Relaxed point defects in CuAsS2 (Pnma)

Each is one defect in a periodic cell, named by the atoms that it adds and removes. Nearby atoms may have rearranged, and its site needn't be the most stable one. Unless it was free, the lattice is the bulk crystal's, which may come from another functional.

One interstitial Cu atom (As24Cu25S48, charge +1), loosely relaxed in r2SCAN+rVV10:
97
Lattice="-11.7718 0 0 -5.8859 10.7825 0 0 0 -14.3094" pbc="T T T"
As -13.309 9.879 -13.446
As -7.367 2.723 -13.307
As -1.482 2.692 -13.307
As -13.26 6.259 -13.317
As -7.37 6.291 -13.309
As -7.37 9.88 -13.315
S -16.938 9.872 -12.952
S -11.079 9.873 -13.004
S -11.054 2.689 -12.921
S -5.169 2.694 -12.91
S -11.057 6.275 -12.929
S -5.166 6.278 -12.937
S -8.031 0.89 -11.872
S -13.917 8.096 -11.874
Cu -10.279 0.878 -11.8
Cu -4.367 0.91 -11.793
S -2.119 0.886 -11.817
S -13.9 4.49 -11.818
Cu -10.271 4.486 -11.782
S -8.015 4.507 -11.817
Cu -4.384 4.495 -11.778
Cu -10.262 8.043 -11.786
Cu -16.162 8.071 -11.8
S -8.016 8.095 -11.822
Cu -11.786 9.893 -10.863
Cu -7.333 0.861 -9.685
Cu -1.443 0.886 -9.653
Cu -13.195 4.507 -9.667
Cu -7.306 4.494 -9.668
Cu -13.216 8.125 -9.691
Cu -7.328 8.069 -9.661
S -10.959 0.88 -9.646
S -5.044 0.89 -9.568
S -10.94 4.473 -9.619
S -5.051 4.525 -9.614
S -10.936 8.083 -9.566
S -5.076 8.103 -9.646
S -8.097 2.681 -8.572
S -13.979 6.319 -8.56
S -2.2 2.715 -8.527
S -8.088 6.272 -8.507
S -14.019 9.891 -8.486
S -8.075 9.877 -8.48
As -10.295 2.666 -8.165
As -4.408 6.348 -8.166
As -4.371 2.83 -8.074
As -10.269 6.188 -8.078
As -16.23 9.895 -8.145
As -10.264 9.895 -8.044
As -7.338 0.899 -6.155
As -1.444 0.884 -6.158
As -13.193 4.472 -6.152
As -13.215 8.072 -6.157
As -7.324 8.079 -6.155
As -7.303 4.49 -6.147
S -9.538 0.908 -5.775
S -3.652 0.905 -5.789
S -9.524 4.488 -5.809
S -3.643 4.493 -5.806
S -15.415 8.083 -5.765
S -9.529 8.083 -5.775
S -12.576 2.708 -4.668
S -6.689 2.703 -4.664
S -12.569 6.277 -4.667
Cu -10.315 6.273 -4.652
S -6.683 6.279 -4.665
Cu -16.21 9.892 -4.652
S -12.571 9.887 -4.685
Cu -10.323 9.893 -4.653
S -6.69 9.89 -4.674
Cu -10.327 2.718 -4.646
Cu -4.442 2.72 -4.65
Cu -4.428 6.281 -4.644
S -9.633 2.705 -2.487
Cu -7.385 2.723 -2.505
S -3.744 2.7 -2.496
Cu -1.496 2.726 -2.507
Cu -13.258 6.286 -2.514
S -9.624 6.274 -2.499
Cu -7.37 6.285 -2.51
S -3.74 6.273 -2.487
S -15.521 9.887 -2.494
Cu -13.27 9.9 -2.538
S -9.623 9.885 -2.51
Cu -7.376 9.897 -2.512
S -6.588 0.904 -1.386
S -0.713 0.913 -1.381
S -6.593 4.498 -1.35
S -12.467 8.101 -1.398
S -6.591 8.093 -1.388
S -12.479 4.503 -1.349
As -10.286 0.901 -1.007
As -4.373 0.917 -1.04
As -10.271 4.48 -0.991
As -4.386 4.502 -0.991
As -16.164 8.09 -1.011
As -10.253 8.066 -1.044

One interstitial As atom (As25Cu24S48, charge +3), loosely relaxed in r2SCAN+rVV10:
97
Lattice="-11.7718 0 0 -5.8859 10.7825 0 0 0 -14.3094" pbc="T T T"
As -7.399 2.666 -13.359
As -13.214 2.811 -13.412
As -7.332 6.181 -13.406
As -13.28 6.332 -13.355
As -13.33 9.888 -13.373
As -7.36 9.873 -13.405
S -11.043 2.705 -12.971
S -5.185 2.719 -13
S -11.068 6.278 -12.999
S -5.158 6.271 -12.972
S -16.95 9.868 -12.968
S -11.102 9.89 -13.024
S -8.045 0.886 -11.876
S -2.15 0.927 -11.908
S -13.893 4.535 -11.889
S -8.01 4.466 -11.888
S -13.922 8.117 -11.87
S -8.035 8.065 -11.902
Cu -10.294 0.886 -11.824
Cu -4.475 0.954 -11.84
Cu -10.262 4.506 -11.847
Cu -4.372 4.486 -11.826
Cu -16.165 8.068 -11.817
Cu -10.365 8.057 -11.831
As -9.464 9.913 -10.369
S -10.973 0.867 -9.673
Cu -7.356 0.89 -9.74
Cu -1.47 0.889 -9.737
S -10.957 4.43 -9.707
Cu -13.217 4.504 -9.733
Cu -7.336 4.505 -9.729
S -5.079 4.541 -9.696
Cu -7.329 8.049 -9.743
Cu -13.259 8.114 -9.724
S -5.074 8.096 -9.665
S -5.112 0.943 -9.59
S -11.012 8.011 -9.597
S -8.096 2.694 -8.579
S -2.23 2.699 -8.597
S -13.984 6.298 -8.562
S -8.124 6.288 -8.569
S -13.993 9.895 -8.523
As -4.432 2.782 -8.252
As -10.34 6.208 -8.266
S -8.021 9.87 -8.305
As -10.309 2.675 -8.209
As -4.423 6.318 -8.189
As -16.196 9.893 -8.169
As -10.086 9.87 -7.174
As -7.36 0.906 -6.214
As -13.236 4.491 -6.223
As -7.348 4.468 -6.216
As -13.23 8.065 -6.216
As -1.278 0.914 -6.107
As -7.164 8.054 -6.108
S -9.548 0.899 -5.804
S -9.551 4.485 -5.844
S -3.669 4.478 -5.841
S -15.423 8.076 -5.809
S -3.564 0.9 -5.719
S -9.453 8.075 -5.708
S -12.589 2.699 -4.66
Cu -10.334 2.717 -4.665
S -6.74 2.716 -4.71
S -12.608 6.259 -4.723
S -6.691 6.285 -4.664
Cu -4.431 6.273 -4.667
S -12.599 9.883 -4.71
Cu -4.502 2.769 -4.647
Cu -10.369 6.197 -4.646
Cu -16.149 9.875 -4.641
S -6.631 9.882 -4.639
Cu -10.357 9.884 -4.537
Cu -13.269 6.276 -2.561
Cu -13.263 9.895 -2.552
S -9.647 2.691 -2.514
Cu -7.398 2.725 -2.545
S -3.754 2.706 -2.516
Cu -1.504 2.723 -2.504
S -9.63 6.282 -2.518
Cu -7.377 6.297 -2.511
S -3.756 6.285 -2.516
S -15.51 9.885 -2.483
Cu -7.373 9.897 -2.508
S -9.617 9.89 -2.429
S -6.611 0.915 -1.42
S -0.715 0.91 -1.375
S -12.479 4.502 -1.369
S -6.604 4.5 -1.384
S -12.487 8.082 -1.432
S -6.592 8.099 -1.38
As -10.28 0.898 -1.009
As -4.419 0.934 -1.002
As -10.25 4.476 -1.046
As -4.377 4.509 -1.042
As -16.155 8.089 -1.016
As -10.299 8.058 -1.009

One interstitial As atom (As25Cu24S48, charge +2, atomic moments summing to 0.7 μB), loosely relaxed in r2SCAN+rVV10:
97
Lattice="-11.7718 0 0 -5.8859 10.7825 0 0 0 -14.3094" pbc="T T T"
As -7.39 2.699 -13.356
As -13.22 2.771 -13.383
As -7.332 6.216 -13.38
As -13.266 6.295 -13.372
As -13.253 9.886 -13.355
As -7.339 9.877 -13.415
S -5.165 2.76 -13.06
S -11.043 6.234 -13.064
S -11.02 2.723 -13.016
S -5.133 6.264 -13.017
S -16.927 9.884 -12.976
S -11.037 9.883 -12.99
Cu -10.243 0.917 -11.899
S -7.992 0.903 -11.877
Cu -4.406 1.002 -11.924
S -2.107 0.955 -11.933
S -13.854 4.524 -11.856
Cu -10.282 7.99 -11.918
S -7.985 8.041 -11.919
Cu -16.128 8.065 -11.903
S -13.877 8.093 -11.885
Cu -10.206 4.504 -11.846
S -7.964 4.479 -11.842
Cu -4.329 4.496 -11.834
As -9.369 9.895 -10.097
Cu -1.358 0.89 -9.797
Cu -7.231 8.054 -9.775
S -10.866 0.924 -9.725
Cu -7.33 0.897 -9.717
S -5.066 0.979 -9.699
Cu -13.146 4.49 -9.7
S -10.894 4.453 -9.706
Cu -7.261 4.509 -9.679
S -5.012 4.517 -9.696
S -10.942 7.981 -9.689
S -4.969 8.044 -9.724
Cu -13.195 8.089 -9.737
S -2.173 2.67 -8.569
S -8.037 2.703 -8.524
S -13.911 6.291 -8.522
S -8.066 6.312 -8.537
S -13.959 9.876 -8.548
S -7.835 9.881 -8.472
As -4.393 2.726 -8.258
As -10.294 6.245 -8.26
As -10.269 2.681 -8.209
As -4.368 6.311 -8.201
As -16.17 9.883 -8.239
As -10.396 9.821 -6.928
As -7.377 0.879 -6.154
As -13.285 4.501 -6.221
As -7.406 4.458 -6.211
As -13.259 8.113 -6.165
As -1.357 0.9 -6.145
As -7.192 8.062 -6.141
S -9.59 0.879 -5.854
S -9.601 4.481 -5.815
S -3.713 4.473 -5.824
S -15.47 8.075 -5.839
S -3.643 0.866 -5.7
S -9.5 8.107 -5.66
S -12.641 2.673 -4.691
Cu -10.384 2.656 -4.69
S -6.785 2.698 -4.692
Cu -4.548 2.734 -4.651
S -12.649 6.288 -4.721
S -6.745 6.314 -4.684
Cu -4.489 6.284 -4.68
Cu -16.198 9.877 -4.653
S -6.674 9.88 -4.654
Cu -10.413 6.227 -4.649
S -12.781 9.897 -4.562
Cu -10.533 9.898 -4.46
Cu -13.327 6.294 -2.573
S -9.685 2.671 -2.531
Cu -7.436 2.708 -2.523
S -3.783 2.695 -2.521
Cu -1.531 2.704 -2.521
S -9.663 6.303 -2.523
Cu -7.411 6.338 -2.519
S -3.8 6.315 -2.527
S -15.585 9.888 -2.478
Cu -7.397 9.896 -2.522
Cu -13.354 9.897 -2.384
S -9.653 9.89 -2.414
S -6.627 0.937 -1.365
S -0.754 0.911 -1.367
S -12.508 4.507 -1.43
S -6.627 4.517 -1.436
S -12.517 8.061 -1.383
S -6.631 8.109 -1.352
As -10.297 4.486 -1.06
As -4.415 4.514 -1.055
As -10.312 0.913 -1.014
As -4.425 0.95 -0.976
As -16.183 8.092 -1.013
As -10.316 8.059 -0.987

S in place of one Cu atom (As24Cu23S49, charge +1), relaxed in r2SCAN+rVV10:
96
Lattice="-11.7718 0 0 -5.8859 10.7825 0 0 0 -14.3094" pbc="T T T"
As -1.551 2.753 -13.485
As -7.24 2.942 -13.547
As -7.423 9.869 -13.455
S -11.115 2.855 -13.261
As -13.266 6.274 -13.329
As -7.41 6.393 -13.284
S -16.974 9.776 -13.203
As -13.344 9.8 -13.198
S -5.141 2.71 -12.947
S -11.071 6.296 -12.921
S -5.205 6.314 -12.899
S -11.142 9.893 -12.885
S -2.066 0.918 -11.92
S -13.894 4.468 -11.881
S -8.015 4.538 -11.91
Cu -4.347 0.884 -11.808
Cu -10.28 4.467 -11.811
Cu -4.377 4.509 -11.818
S -13.936 8.025 -11.79
Cu -16.196 8.135 -11.788
Cu -10.264 8.102 -11.814
S -8.014 8.174 -11.827
S -7.941 0.822 -11.545
S -9.935 1.2 -11.308
Cu -1.337 0.873 -9.787
Cu -13.166 4.447 -9.737
S -5.055 4.425 -9.67
Cu -7.314 4.483 -9.75
Cu -13.191 8.048 -9.658
S -10.936 8.082 -9.652
Cu -7.268 8.1 -9.676
S -5.012 0.869 -9.633
S -10.918 4.445 -9.639
S -5.021 8.056 -9.596
S -10.863 0.84 -9.415
Cu -7.238 0.845 -9.382
S -2.149 2.652 -8.576
S -13.974 6.222 -8.566
S -8.086 6.286 -8.597
S -8.075 2.738 -8.473
S -8.033 9.903 -8.546
S -13.952 9.778 -8.385
As -4.34 2.65 -8.153
As -4.413 6.17 -8.203
As -10.288 6.303 -8.204
As -10.238 9.878 -8.162
As -10.255 2.794 -7.994
As -16.126 9.626 -7.899
As -1.446 0.881 -6.174
As -13.2 4.49 -6.183
As -7.334 4.48 -6.174
As -13.205 8.068 -6.17
As -7.335 0.876 -6.095
As -7.339 8.054 -6.142
S -3.646 4.463 -5.863
S -3.652 0.901 -5.793
S -9.552 4.502 -5.778
S -15.445 8.061 -5.776
S -9.549 8.092 -5.832
S -9.536 0.888 -5.704
S -12.585 2.697 -4.696
S -6.696 2.72 -4.665
Cu -4.448 2.722 -4.659
S -6.713 6.236 -4.654
Cu -4.463 6.205 -4.673
S -12.622 6.291 -4.668
Cu -10.368 6.327 -4.662
Cu -10.335 9.881 -4.664
S -6.701 9.862 -4.68
Cu -10.337 2.724 -4.607
S -12.591 9.848 -4.65
Cu -16.222 9.853 -4.582
Cu -1.524 2.719 -2.555
Cu -7.417 2.737 -2.527
S -3.774 2.701 -2.507
S -3.83 6.233 -2.503
Cu -13.351 6.325 -2.534
S -9.705 6.334 -2.51
Cu -7.458 6.257 -2.516
Cu -13.347 9.882 -2.506
S -9.676 9.89 -2.514
Cu -7.428 9.892 -2.538
S -9.678 2.723 -2.443
S -15.592 9.878 -2.408
S -6.632 0.905 -1.422
S -0.756 0.911 -1.422
S -12.556 4.537 -1.444
S -12.555 8.101 -1.361
S -6.687 8.065 -1.426
S -6.641 4.471 -1.28
As -10.331 8.081 -1.053
As -10.32 0.926 -0.962
As -4.444 0.885 -1.043
As -4.333 4.515 -1.049
As -10.372 4.487 -0.941
As -4.525 8.169 -0.851

S in place of one As atom (As23Cu24S49, charge +1), loosely relaxed in r2SCAN+rVV10:
96
Lattice="-11.7718 0 0 -5.8859 10.7825 0 0 0 -14.3094" pbc="T T T"
As -7.411 2.675 -13.294
As -13.259 6.292 -13.316
As -7.352 6.276 -13.308
As -13.249 9.872 -13.33
As -7.326 9.865 -13.267
As -1.463 2.671 -13.233
S -5.2 2.675 -12.93
S -11.037 6.275 -12.944
S -5.169 6.27 -12.895
S -16.916 9.895 -12.908
S -11.047 9.877 -12.933
S -11.055 2.725 -12.825
Cu -10.267 0.901 -11.788
S -8.011 0.875 -11.817
Cu -4.396 0.89 -11.789
S -2.149 0.897 -11.783
S -13.93 4.484 -11.813
S -8.025 4.491 -11.811
Cu -4.41 4.454 -11.782
Cu -16.15 8.073 -11.804
S -13.893 8.059 -11.827
Cu -10.259 8.074 -11.801
S -8.013 8.093 -11.815
Cu -10.281 4.531 -11.717
Cu -7.331 0.895 -9.66
Cu -13.223 4.489 -9.676
Cu -7.332 4.482 -9.665
Cu -13.206 8.076 -9.663
Cu -7.32 8.07 -9.661
S -10.963 0.896 -9.63
S -5.078 0.882 -9.635
Cu -1.44 0.892 -9.649
S -10.974 4.495 -9.591
S -5.079 4.466 -9.633
S -10.955 8.074 -9.639
S -5.069 8.081 -9.636
S -13.995 6.278 -8.556
S -8.12 2.691 -8.525
S -2.235 2.696 -8.53
S -8.107 6.279 -8.517
S -13.988 9.878 -8.54
S -8.106 9.876 -8.519
As -4.445 2.705 -8.153
As -16.191 9.873 -8.158
As -10.314 9.892 -8.157
As -10.319 2.682 -8.138
As -10.306 6.319 -8.125
As -4.418 6.308 -8.142
As -1.473 0.887 -6.184
As -13.23 4.503 -6.19
As -13.192 8.08 -6.178
As -7.335 8.058 -6.153
As -7.348 0.901 -6.143
As -7.339 4.476 -6.118
S -15.418 8.032 -5.881
S -3.665 0.896 -5.778
S -3.662 4.481 -5.815
S -9.532 8.076 -5.756
S -9.547 0.865 -5.748
S -9.539 4.488 -5.733
S -12.59 2.724 -4.719
S -12.575 6.307 -4.68
S -6.677 6.291 -4.656
Cu -4.423 6.279 -4.657
Cu -16.205 9.8 -4.675
S -12.566 9.879 -4.695
S -6.682 9.884 -4.707
Cu -10.342 2.678 -4.644
S -6.698 2.687 -4.643
Cu -4.445 2.709 -4.65
Cu -10.32 6.292 -4.608
Cu -10.317 9.887 -4.646
Cu -1.538 2.773 -2.577
S -15.424 9.597 -2.611
Cu -7.442 2.65 -2.493
S -3.779 2.692 -2.485
S -9.698 2.761 -2.469
S -3.749 6.192 -2.506
Cu -13.263 6.309 -2.529
Cu -7.371 6.333 -2.506
Cu -13.227 9.818 -2.532
S -9.613 9.923 -2.487
Cu -7.35 9.902 -2.544
S -9.63 6.346 -2.449
S -0.665 0.998 -1.5
S -6.626 0.86 -1.38
S -12.51 4.52 -1.374
S -6.64 4.492 -1.393
S -6.561 8.132 -1.378
S -12.445 8.078 -1.343
S -10.443 1.238 -1.24
As -16.075 8.096 -1.109
As -4.424 0.924 -0.989
As -4.423 4.484 -1.016
As -10.238 8.151 -0.987
As -10.337 4.642 -0.933

Cu in place of one S atom (As24Cu25S47, charge +1), loosely relaxed in r2SCAN+rVV10:
96
Lattice="-11.7718 0 0 -5.8859 10.7825 0 0 0 -14.3094" pbc="T T T"
As -7.363 2.693 -13.323
As -1.477 2.696 -13.31
As -13.271 6.292 -13.299
As -7.379 6.297 -13.304
As -13.241 9.883 -13.323
As -7.36 9.885 -13.31
S -11.053 2.699 -12.919
S -5.163 2.693 -12.938
S -11.055 6.267 -12.946
S -5.169 6.296 -12.944
S -16.933 9.869 -12.933
S -11.039 9.868 -12.942
Cu -10.268 0.888 -11.804
S -8.014 0.896 -11.841
Cu -4.383 0.888 -11.808
S -2.127 0.897 -11.831
S -13.911 4.507 -11.82
Cu -10.285 4.5 -11.752
S -8.023 4.495 -11.831
Cu -4.394 4.499 -11.809
Cu -16.163 8.064 -11.769
S -13.904 8.097 -11.826
Cu -10.267 8.055 -11.81
S -8.019 8.083 -11.823
Cu -7.305 0.891 -9.69
Cu -1.432 0.896 -9.666
Cu -13.223 4.517 -9.664
Cu -7.341 4.492 -9.678
S -5.083 4.48 -9.655
Cu -7.324 8.048 -9.666
Cu -13.213 8.085 -9.665
S -10.961 8.084 -9.654
S -10.947 0.896 -9.646
S -5.056 0.888 -9.647
S -10.987 4.496 -9.615
S -5.091 8.082 -9.625
S -8.08 2.672 -8.52
S -2.229 2.708 -8.537
S -14.027 6.315 -8.525
S -8.137 6.269 -8.515
S -13.957 9.92 -8.497
S -8.105 9.874 -8.535
As -4.442 2.707 -8.154
As -10.358 6.289 -8.184
As -4.476 6.317 -8.19
As -10.313 9.896 -8.152
As -10.259 2.585 -8.101
As -16.137 10.023 -8.088
As -7.486 0.888 -6.176
As -1.512 0.889 -6.237
As -13.25 4.513 -6.183
As -7.363 8.042 -6.186
Cu -9.878 0.919 -6.081
As -7.302 4.451 -6.144
As -13.183 8.104 -6.146
S -3.696 0.903 -5.819
S -9.542 4.413 -5.821
S -3.67 4.523 -5.77
S -15.424 8.153 -5.828
S -9.547 8.055 -5.739
S -12.609 2.681 -4.715
S -6.718 2.656 -4.704
Cu -4.452 2.717 -4.654
Cu -10.335 6.209 -4.665
S -12.59 6.301 -4.674
S -6.712 6.269 -4.679
Cu -4.459 6.363 -4.676
S -12.596 9.917 -4.71
Cu -10.329 9.889 -4.654
S -6.713 9.911 -4.719
Cu -10.425 2.885 -4.5
Cu -16.294 9.712 -4.529
S -9.58 2.65 -2.467
Cu -7.337 2.695 -2.524
S -3.741 2.691 -2.505
Cu -1.494 2.703 -2.532
Cu -13.263 6.302 -2.518
S -9.627 6.272 -2.495
Cu -7.374 6.28 -2.518
S -3.744 6.3 -2.512
S -15.465 9.931 -2.489
Cu -13.216 9.878 -2.53
S -9.629 9.894 -2.503
Cu -7.379 9.909 -2.545
S -6.57 0.895 -1.383
S -0.705 0.905 -1.386
S -12.472 4.497 -1.403
S -6.578 4.491 -1.389
S -12.466 8.089 -1.379
S -6.582 8.1 -1.426
As -10.283 0.899 -0.982
As -4.372 0.9 -1.004
As -10.281 4.511 -1
As -4.376 4.489 -1.028
As -16.165 8.076 -1.026
As -10.263 8.094 -1.018

Cu in place of one S atom (As24Cu25S47, charge -1), loosely relaxed in r2SCAN+rVV10:
96
Lattice="-11.7718 0 0 -5.8859 10.7825 0 0 0 -14.3094" pbc="T T T"
As -13.243 2.704 -13.305
As -7.379 2.685 -13.304
As -13.304 6.319 -13.344
As -7.408 6.28 -13.346
As -13.278 9.903 -13.313
As -7.373 9.881 -13.302
S -11.078 6.324 -13.026
S -5.189 6.258 -13.03
S -11.062 2.721 -12.863
S -5.183 2.689 -12.921
S -16.957 9.842 -12.882
S -11.076 9.875 -12.936
S -13.944 4.528 -11.861
Cu -10.271 0.881 -11.802
S -8.019 0.897 -11.798
Cu -4.398 0.882 -11.791
S -2.152 0.898 -11.833
S -8.037 4.509 -11.843
Cu -4.419 4.507 -11.787
Cu -10.278 4.585 -11.81
Cu -4.402 7.988 -11.807
S -13.928 8.087 -11.834
Cu -10.287 8.064 -11.791
S -8.04 8.067 -11.836
Cu -1.519 0.886 -9.665
S -5.166 4.418 -9.657
Cu -7.44 4.471 -9.656
Cu -13.29 4.602 -9.712
S -11.056 4.691 -9.711
S -5.148 7.911 -9.695
Cu -7.385 7.972 -9.67
S -11.038 8.174 -9.662
S -11.024 0.883 -9.643
Cu -7.338 0.887 -9.609
S -5.091 0.894 -9.633
Cu -13.309 8.09 -9.649
S -2.245 2.743 -8.584
S -8.145 9.839 -8.554
S -8.177 2.653 -8.504
S -14.105 6.319 -8.49
S -8.226 6.255 -8.485
S -14.049 9.918 -8.483
As -10.483 6.282 -8.269
As -4.586 6.323 -8.251
As -4.442 2.703 -8.175
As -10.351 9.911 -8.158
As -10.356 2.377 -7.989
As -16.213 10.235 -7.945
As -1.457 0.882 -6.195
Cu -9.571 0.961 -6.203
As -13.215 4.523 -6.201
As -7.355 8.012 -6.203
As -7.296 4.409 -6.141
As -13.188 8.126 -6.136
As -7.232 0.879 -6.048
S -3.626 0.904 -5.757
S -9.506 4.381 -5.749
S -3.606 4.506 -5.739
S -9.502 8.058 -5.689
S -15.391 8.176 -5.733
S -12.571 2.677 -4.701
Cu -10.283 6.2 -4.657
S -6.643 6.248 -4.711
S -12.538 6.302 -4.694
Cu -4.386 6.341 -4.661
S -6.654 9.91 -4.719
S -6.603 2.69 -4.631
Cu -4.356 2.722 -4.599
Cu -16.213 9.858 -4.553
S -12.478 9.869 -4.639
Cu -10.229 9.888 -4.59
Cu -10.377 2.8 -4.483
Cu -7.359 6.274 -2.572
Cu -7.339 9.925 -2.561
Cu -7.318 2.696 -2.501
Cu -1.464 2.665 -2.531
Cu -13.243 6.286 -2.547
S -9.609 6.267 -2.474
S -3.72 6.295 -2.48
Cu -13.192 9.901 -2.51
S -15.436 9.96 -2.473
S -9.557 2.631 -2.438
S -3.709 2.69 -2.444
S -9.588 9.9 -2.437
S -6.58 8.095 -1.452
S -6.536 0.904 -1.359
S -0.672 0.896 -1.351
S -12.455 4.48 -1.417
S -6.577 4.502 -1.379
S -12.465 8.084 -1.394
As -10.244 0.889 -0.956
As -4.334 0.899 -0.962
As -10.273 4.515 -0.989
As -4.383 4.512 -0.968
As -16.176 8.074 -1.032
As -10.278 8.068 -0.967

Cu in place of one S atom (As24Cu25S47, charge -3), loosely relaxed in r2SCAN+rVV10:
96
Lattice="-11.7718 0 0 -5.8859 10.7825 0 0 0 -14.3094" pbc="T T T"
As -7.392 5.675 -13.511
As -7.365 3.195 -13.391
As -1.55 2.762 -13.336
As -13.279 6.312 -13.327
As -7.555 9.757 -13.25
S -5.225 6.124 -13.076
As -13.446 9.932 -13.076
S -11.079 6.377 -12.954
S -11.134 2.829 -12.855
S -5.223 2.761 -12.913
S -5.33 9.716 -12.831
S -11.225 9.922 -12.793
Cu -10.307 0.868 -12.469
S -2.23 0.986 -11.914
S -13.904 4.522 -11.823
Cu -4.367 4.499 -11.756
Cu -4.495 7.868 -11.825
S -14.007 7.979 -11.779
S -8.134 8.224 -11.778
Cu -4.517 0.959 -11.729
Cu -10.343 4.634 -11.738
Cu -10.365 8.162 -11.697
S -8.256 0.735 -11.582
S -8.111 4.515 -11.617
Cu -10.029 0.791 -9.958
Cu -1.894 0.91 -9.798
Cu -13.233 4.523 -9.66
S -5.107 7.936 -9.661
Cu -13.275 8.057 -9.653
Cu -7.355 8.121 -9.668
S -5.082 4.481 -9.602
S -10.983 4.576 -9.602
S -5.133 0.912 -9.546
Cu -7.331 4.496 -9.514
S -11.016 8.076 -9.542
Cu -7.375 0.828 -9.445
As -10.457 2.604 -8.46
S -2.207 2.716 -8.529
S -14.051 6.263 -8.471
S -8.153 6.347 -8.493
S -8.096 9.921 -8.504
S -8.165 2.721 -8.405
As -16.376 9.838 -8.41
S -14.086 9.756 -8.39
As -4.398 2.718 -8.101
As -10.362 6.301 -8.072
As -4.489 6.254 -8.103
As -10.289 9.902 -8.072
As -7.376 4.321 -6.275
As -13.266 8.219 -6.255
As -1.339 0.885 -6.158
As -7.295 0.865 -6.129
As -13.137 4.514 -6.067
As -7.239 8.067 -6.147
S -9.481 0.879 -5.765
S -3.571 0.887 -5.808
S -9.484 4.47 -5.708
S -3.575 4.496 -5.656
S -15.373 8.096 -5.697
S -9.46 8.082 -5.745
S -12.497 2.643 -4.668
S -6.632 2.628 -4.711
S -12.454 6.233 -4.693
S -6.614 6.389 -4.74
S -12.502 9.902 -4.669
S -6.624 9.934 -4.67
Cu -10.256 2.65 -4.635
Cu -4.387 2.645 -4.636
Cu -10.207 6.281 -4.575
Cu -4.367 6.311 -4.567
Cu -16.142 9.91 -4.604
Cu -10.243 9.895 -4.626
Cu -13.145 6.331 -2.569
Cu -7.335 6.449 -2.593
Cu -7.333 2.623 -2.525
S -3.623 2.585 -2.513
Cu -13.151 2.656 -2.521
S -9.561 2.718 -2.466
S -3.612 6.398 -2.458
Cu -13.205 9.914 -2.516
S -9.561 9.898 -2.471
Cu -7.311 9.953 -2.516
S -9.557 6.343 -2.421
S -15.452 9.905 -2.447
S -6.347 4.538 -1.922
S -6.542 0.901 -1.351
S -12.427 4.506 -1.423
S -12.423 8.112 -1.387
S -6.555 8.147 -1.381
S -0.62 0.917 -1.304
As -4.322 4.518 -1.117
As -10.201 0.911 -0.981
As -4.347 0.899 -1.012
As -10.253 4.513 -0.972
As -16.154 8.123 -0.951
As -10.246 8.123 -0.955

Cu in place of one S atom (As24Cu25S47, charge -2, atomic moments summing to 0.7 μB), relaxed in r2SCAN+rVV10:
96
Lattice="-11.7718 0 0 -5.8859 10.7825 0 0 0 -14.3094" pbc="T T T"
As -7.385 5.684 -13.506
As -7.368 3.206 -13.395
As -1.55 2.753 -13.33
As -13.275 6.297 -13.321
As -7.551 9.755 -13.248
S -5.216 6.132 -13.077
As -13.443 9.897 -13.099
S -11.131 2.809 -12.852
S -5.224 2.77 -12.919
S -11.074 6.356 -12.946
S -5.32 9.718 -12.852
S -11.224 9.899 -12.803
Cu -10.311 0.859 -12.41
S -2.232 0.976 -11.918
Cu -4.523 0.948 -11.775
S -13.903 4.513 -11.819
Cu -4.364 4.502 -11.761
Cu -4.492 7.874 -11.821
S -14 7.967 -11.775
S -8.125 8.222 -11.776
Cu -10.345 4.607 -11.727
Cu -10.351 8.144 -11.705
S -8.227 0.733 -11.618
S -8.11 4.523 -11.614
Cu -9.961 0.805 -9.948
Cu -1.906 0.908 -9.799
Cu -13.232 4.519 -9.657
S -5.102 7.989 -9.655
Cu -13.234 8.066 -9.654
Cu -7.352 8.125 -9.666
S -5.1 0.91 -9.568
S -10.983 4.531 -9.589
S -5.073 4.495 -9.6
Cu -7.33 0.841 -9.493
Cu -7.324 4.484 -9.508
S -10.986 8.061 -9.542
S -2.204 2.714 -8.523
S -14.028 6.277 -8.481
S -8.131 6.34 -8.489
S -8.087 9.922 -8.493
As -10.439 2.587 -8.395
S -8.162 2.697 -8.432
S -14.06 9.776 -8.42
As -16.333 9.863 -8.365
As -4.4 2.724 -8.107
As -10.334 6.283 -8.067
As -4.455 6.279 -8.108
As -10.288 9.898 -8.079
As -7.309 0.875 -6.156
As -1.377 0.884 -6.172
As -7.347 4.402 -6.19
As -7.266 8.083 -6.164
As -13.252 8.166 -6.196
As -13.161 4.507 -6.086
S -9.5 0.885 -5.793
S -3.598 0.882 -5.807
S -9.479 8.086 -5.755
S -9.485 4.487 -5.701
S -3.601 4.498 -5.68
S -15.387 8.108 -5.691
S -6.644 2.632 -4.7
S -12.512 2.671 -4.677
S -12.477 6.257 -4.677
S -6.622 6.369 -4.735
S -12.519 9.891 -4.667
S -6.641 9.934 -4.674
Cu -10.271 2.653 -4.649
Cu -4.397 2.65 -4.638
Cu -10.229 6.293 -4.571
Cu -4.376 6.316 -4.57
Cu -16.164 9.939 -4.599
Cu -10.263 9.889 -4.616
Cu -7.347 6.439 -2.588
Cu -7.342 2.615 -2.512
S -3.629 2.586 -2.515
Cu -13.158 2.661 -2.524
S -9.569 2.708 -2.478
Cu -13.159 6.333 -2.547
S -3.624 6.39 -2.462
S -15.455 9.909 -2.452
Cu -13.204 9.915 -2.514
S -9.571 9.897 -2.465
Cu -7.322 9.961 -2.512
S -9.569 6.342 -2.422
S -6.356 4.531 -1.927
S -12.43 4.505 -1.423
S -12.429 8.114 -1.376
S -6.559 8.146 -1.402
S -6.554 0.896 -1.337
S -0.627 0.922 -1.315
As -4.328 4.511 -1.122
As -10.205 0.913 -0.994
As -4.356 0.901 -1.012
As -10.254 4.513 -0.979
As -16.161 8.123 -0.96
As -10.252 8.125 -0.947
